Relaxed structures: R-3m KErS2(0001) on Fm-3m Mg2Sn(111)

4 cells of KErS2(0001) on 3 of Mg2Sn(111), with [11-20] along [1-21]; the film is strained by +3.7% and +3.7% in the plane and −2.7% along its normal. The learned potential PET-MAD placed the film on the substrate, for up to three pairs of terminations. DFT then relaxed up to 6 Å on each side of the interface, with the rest of the substrate held and the rest of the film rigid, and the same atoms of each slab alone.

The interface (12 Er, 12 K, 36 Mg, 24 S and 18 Sn atoms), relaxed in r2SCAN+rVV10:
102
Lattice="0 8.2516 0 -7.1461 -4.1258 0 0 0 57.6" pbc="T T F"
Mg -4.762 -0.001 6.964
Mg -7.144 4.125 6.964
Mg -2.38 4.125 6.964
Sn -2.382 1.374 7.614
Sn -4.764 5.499 7.614
Sn 0 5.499 7.614
Mg -7.143 -1.377 8.703
Mg -4.761 2.749 8.703
Mg -2.379 6.875 8.703
Mg -7.143 1.374 10.587
Mg -2.379 1.374 10.587
Mg -4.761 5.5 10.587
Sn -2.382 -1.375 11.592
Sn -4.764 2.75 11.592
Sn 0 2.751 11.592
Mg -4.764 0 12.565
Mg 0 0 12.565
Mg -2.382 4.126 12.565
Mg -2.382 -1.375 14.51
Mg -4.764 2.75 14.51
Mg 0 2.751 14.51
Sn -4.764 0 15.482
Sn 0 0 15.482
Sn -2.382 4.126 15.482
Mg -4.764 -2.751 16.454
Mg -2.382 1.375 16.454
Mg 0 5.501 16.454
Mg -4.764 0 18.399
Mg 0 0 18.399
Mg -2.382 4.126 18.399
Sn -4.764 -2.751 19.372
Sn -2.382 1.375 19.372
Sn 0 5.501 19.372
Mg -2.382 -1.375 20.344
Mg -4.764 2.75 20.344
Mg 0 2.751 20.344
Mg -4.764 -2.751 22.289
Mg -2.382 1.375 22.289
Mg 0 5.501 22.289
Sn -2.382 -1.375 23.262
Sn -4.764 2.75 23.262
Sn 0 2.75 23.262
Mg -4.786 0.03 24.311
Mg -0.034 0.004 24.314
Mg -2.323 4.091 24.282
Mg -7.056 -1.429 26.072
Mg -4.74 2.975 26.184
Mg -2.561 6.754 26.171
Sn -7.104 -4.037 27.33
Sn -4.818 -0.075 27.324
Sn -2.281 4.072 27.308
Mg -2.409 1.325 27.441
Mg -7.109 1.43 27.415
Mg -6.937 -1.486 29.187
K -2.473 6.785 29.764
K -4.733 2.854 29.862
S -7.085 -1.391 31.61
S -3.509 0.68 31.779
S -7.139 2.743 31.786
S -3.529 4.83 31.835
Er -5.898 0.702 33.115
Er -2.356 2.743 33.129
Er -5.91 4.788 33.144
Er -2.335 6.877 33.26
S -4.761 -1.374 34.576
S -1.13 0.717 34.584
S -4.721 2.738 34.561
S -1.122 4.773 34.571
K -7.099 -1.379 36.703
K -3.526 0.684 36.703
K -7.099 2.747 36.703
K -3.526 4.81 36.703
S -5.909 0.684 38.831
S -2.336 2.747 38.831
S -5.909 4.81 38.831
S -2.336 6.873 38.831
Er -4.716 -1.379 40.238
Er -1.143 0.684 40.238
Er -4.716 2.747 40.238
Er -1.143 4.81 40.238
S -7.099 -1.38 41.646
S -3.526 0.683 41.646
S -7.099 2.746 41.646
S -3.526 4.809 41.646
K -5.908 0.684 43.774
K -2.335 2.747 43.774
K -5.908 4.81 43.774
K -2.335 6.873 43.774
S -4.74 -1.379 45.884
S -1.124 0.684 45.882
S -4.74 2.747 45.884
S -1.124 4.81 45.882
Er -3.502 0.681 47.3
Er -3.502 4.807 47.3
Er -7.125 -1.384 47.365
Er -7.125 2.742 47.365
S -5.888 0.682 48.799
S -2.35 2.747 48.751
S -5.888 4.808 48.799
S -2.35 6.872 48.751
K -4.686 -1.383 50.604
K -4.686 2.743 50.604

The strained slab of R-3m KErS2(0001) alone (12 Er, 12 K and 24 S atoms), relaxed in r2SCAN+rVV10:
48
Lattice="0 8.2516 0 -7.1461 -4.1258 0 0 0 34.56" pbc="T T F"
K -4.732 -1.377 6.988
K -4.732 2.748 6.988
S -7.074 -1.376 8.807
S -3.526 0.686 8.764
S -7.074 2.75 8.807
S -3.527 4.812 8.764
Er -5.923 0.685 10.225
Er -2.29 2.749 10.169
Er -5.923 4.811 10.225
Er -2.29 6.875 10.169
S -4.684 -1.377 11.611
S -1.152 0.685 11.608
S -4.684 2.748 11.611
S -1.152 4.811 11.608
K -7.085 -1.376 13.743
K -3.512 0.686 13.743
K -7.085 2.749 13.743
K -3.512 4.812 13.743
S -5.894 0.687 15.87
S -2.321 2.75 15.87
S -5.894 4.813 15.87
S -2.321 6.876 15.87
Er -4.702 -1.376 17.278
Er -1.129 0.687 17.278
Er -4.702 2.75 17.278
Er -1.129 4.813 17.278
S -7.085 -1.377 18.686
S -3.512 0.686 18.686
S -7.085 2.749 18.686
S -3.512 4.812 18.686
K -5.894 0.686 20.814
K -2.321 2.749 20.814
K -5.894 4.812 20.814
K -2.321 6.875 20.814
S -4.725 -1.376 22.924
S -1.109 0.687 22.922
S -4.725 2.75 22.924
S -1.109 4.813 22.922
Er -3.487 0.684 24.339
Er -3.487 4.809 24.339
Er -7.111 -1.381 24.405
Er -7.111 2.745 24.405
S -5.874 0.685 25.839
S -2.335 2.749 25.791
S -5.874 4.811 25.839
S -2.335 6.875 25.791
K -4.672 -1.38 27.644
K -4.672 2.746 27.644
